Relaxed point defects in TiZnNi6 (Cmmm)

Each is one defect in a periodic cell, named by the atoms that it adds and removes. Nearby atoms may have rearranged, and its site needn't be the most stable one. Unless it was free, the lattice is the bulk crystal's, which may come from another functional.

One Ti vacancy (Ni48Ti7Zn8, net moment 15.4 μB), relaxed in r2SCAN:
63
Lattice="5.071 -7.0349 -5.0525 5.071 7.0349 -5.0525 5.071 7.0349 5.0525" pbc="T T T"
Ni 8.9 1.736 -8.856
Ni 11.384 1.736 -8.856
Ni 7.616 3.509 -7.582
Ni 12.669 3.509 -7.582
Ni 8.882 -1.746 -6.322
Ni 8.882 1.746 -6.322
Ti 7.603 3.53 -5.067
Ni 10.142 3.533 -5.061
Ti 12.682 3.53 -5.067
Ti 10.142 7.035 -5.051
Ni 5.071 -3.487 -5.049
Ni 7.62 0 -5.04
Ni 5.071 3.487 -5.049
Ni 3.794 -1.747 -3.776
Ni 6.349 -1.747 -3.776
Ni 3.794 1.747 -3.776
Ni 6.349 1.747 -3.776
Ni 8.871 1.78 -3.788
Ni 11.413 1.78 -3.788
Ni 3.829 5.299 -3.804
Ni 6.313 5.299 -3.804
Ni 8.869 5.283 -3.784
Ni 11.416 5.283 -3.784
Ni 8.869 8.787 -3.784
Ni 11.416 8.787 -3.784
Zn 5.071 -3.514 -2.529
Ni 5.071 0 -2.542
Zn 7.668 0 -2.541
Ni 2.545 3.526 -2.53
Zn 5.071 3.514 -2.529
Ni 7.598 3.526 -2.53
Zn 10.142 3.515 -2.523
Ni 5.071 7.035 -2.547
Zn 7.609 7.035 -2.526
Ni 10.142 7.035 -2.527
Zn 12.675 7.035 -2.526
Zn 10.142 10.555 -2.523
Ni 3.792 -1.734 -1.288
Ni 6.35 -1.734 -1.288
Ni 3.792 1.734 -1.288
Ni 6.35 1.734 -1.288
Ni 8.9 1.738 -1.258
Ni 11.385 1.738 -1.258
Ni 6.331 5.289 -1.27
Ni 8.87 5.283 -1.278
Ni 11.414 5.283 -1.278
Ni 6.331 8.781 -1.27
Ni 8.87 8.787 -1.278
Ni 11.414 8.787 -1.278
Ni 0 0 0
Ni 2.482 0 -0.021
Ni 7.661 0 -0.021
Ti 2.532 3.505 -0.015
Ni 5.071 3.502 -0.009
Ti 7.611 3.505 -0.015
Ni 7.594 7.035 0.013
Ti 10.142 7.035 -0.008
Ti 5.071 7.035 0.072
Ni 3.8 5.255 1.265
Ni 6.342 5.255 1.265
Zn 7.545 7.035 2.512
Ni 3.829 5.297 3.794
Ni 6.314 5.297 3.794

One Ni vacancy (Ni47Ti8Zn8, net moment 12.9 μB), relaxed in r2SCAN:
63
Lattice="5.071 -7.0349 -5.0525 5.071 7.0349 -5.0525 5.071 7.0349 5.0525" pbc="T T T"
Zn 7.674 0 -7.579
Ni 8.872 1.779 -6.329
Ni 11.412 1.779 -6.329
Ti 5.071 0 -5.05
Ni 7.622 0 -5.073
Ti 7.606 3.517 -5.053
Ni 10.142 3.527 -5.045
Ti 5.071 7.035 -4.964
Ni 7.591 7.035 -5.032
Ni 12.693 7.035 -5.032
Ni 3.801 -5.255 -3.776
Ni 6.341 -5.255 -3.776
Ni 3.799 -1.754 -3.781
Ni 6.343 -1.754 -3.781
Ni 8.885 -1.741 -3.786
Ni 8.885 1.741 -3.786
Ni 3.799 1.754 -3.781
Ni 6.343 1.754 -3.781
Ni 3.801 5.255 -3.776
Ni 6.341 5.255 -3.776
Ni 8.867 5.288 -3.767
Ni 11.417 5.288 -3.767
Ni 8.867 8.782 -3.767
Ni 11.417 8.782 -3.767
Zn 5.071 -3.51 -2.526
Zn 2.538 0 -2.526
Ni 5.071 0 -2.526
Zn 7.604 0 -2.526
Zn 5.071 3.51 -2.526
Ni 7.624 3.498 -2.526
Zn 10.142 3.515 -2.526
Ni 12.66 3.498 -2.526
Zn 7.539 7.035 -2.526
Ni 10.142 7.035 -2.526
Ni 3.799 -1.754 -1.272
Ni 6.343 -1.754 -1.272
Ni 8.885 -1.741 -1.266
Ni 8.885 1.741 -1.266
Ni 3.799 1.754 -1.272
Ni 6.343 1.754 -1.272
Ni 3.801 5.255 -1.277
Ni 6.341 5.255 -1.277
Ni 8.867 5.288 -1.285
Ni 11.417 5.288 -1.285
Ni 8.867 8.782 -1.285
Ni 11.417 8.782 -1.285
Ti 5.071 7.035 -0.088
Ti 5.071 0 -0.002
Ti 2.535 3.517 0
Ni 5.071 3.507 0.007
Ti 7.606 3.517 0
Ni 10.142 3.527 -0.007
Ni 7.591 7.035 -0.02
Ni 10.142 10.542 -0.007
Ti 7.606 10.552 0
Ni 6.327 5.294 1.266
Ni 6.327 8.776 1.266
Ni 2.553 3.537 2.526
Zn 5.071 3.52 2.526
Ni 7.589 3.537 2.526
Ni 5.071 7.035 2.526
Ni 6.327 5.294 3.786
Ni 6.327 8.776 3.786

One Zn vacancy (Ni48Ti8Zn7, net moment 14.6 μB), relaxed in r2SCAN:
63
Lattice="5.071 -7.0349 -5.0525 5.071 7.0349 -5.0525 5.071 7.0349 5.0525" pbc="T T T"
Ni 8.878 -1.75 -8.825
Ni 8.878 1.75 -8.825
Ni 7.606 -3.516 -7.579
Zn 7.606 0 -7.579
Ni 7.606 3.516 -7.579
Zn 10.14 3.515 -7.579
Ni 8.878 -1.75 -6.332
Ni 8.878 1.75 -6.332
Ni 5.071 -3.517 -5.053
Ti 7.606 -3.513 -5.058
Ni 5.071 3.517 -5.053
Ti 7.606 3.513 -5.058
Ni 10.142 3.517 -5.053
Ti 5.077 0 -5.042
Ni 7.606 0 -5.049
Ti 10.136 0 -5.042
Ti 12.677 3.522 -5.047
Ni 7.606 7.035 -4.985
Ni 3.798 -1.753 -3.785
Ni 6.339 -1.763 -3.774
Ni 3.798 1.753 -3.785
Ni 6.339 1.763 -3.774
Ni 8.874 1.763 -3.774
Ni 11.406 5.285 -3.773
Ni 11.406 8.785 -3.773
Ni 6.371 5.314 -3.742
Ni 8.842 5.314 -3.742
Ni 6.371 8.756 -3.742
Ni 8.842 8.756 -3.742
Zn 2.535 0 -2.526
Ni 5.073 0 -2.526
Zn 7.606 0 -2.526
Ni 10.14 0 -2.526
Zn 5.069 3.52 -2.526
Ni 7.606 3.526 -2.526
Zn 10.144 3.52 -2.526
Ni 5.128 7.035 -2.526
Ni 10.085 7.035 -2.526
Ni 7.606 10.544 -2.526
Zn 10.144 10.55 -2.526
Ni 1.273 -1.753 -1.268
Ni 3.798 -1.753 -1.268
Ni 6.339 -1.763 -1.278
Ni 1.273 1.753 -1.268
Ni 3.798 1.753 -1.268
Ni 6.339 1.763 -1.278
Ni 8.874 1.763 -1.278
Ni 6.371 5.314 -1.311
Ni 8.842 5.314 -1.311
Ni 11.406 5.285 -1.28
Ni 6.371 8.756 -1.311
Ni 8.842 8.756 -1.311
Ni 11.406 8.785 -1.28
Ni 7.606 7.035 -0.067
Ti 5.077 0 -0.01
Ni 7.606 0 -0.003
Ti 10.136 0 -0.01
Ni 5.071 3.517 0
Ti 7.606 3.513 0.005
Ni 3.803 5.272 1.278
Ni 6.344 5.282 1.268
Ni 6.344 8.788 1.268
Ni 3.803 5.272 3.774
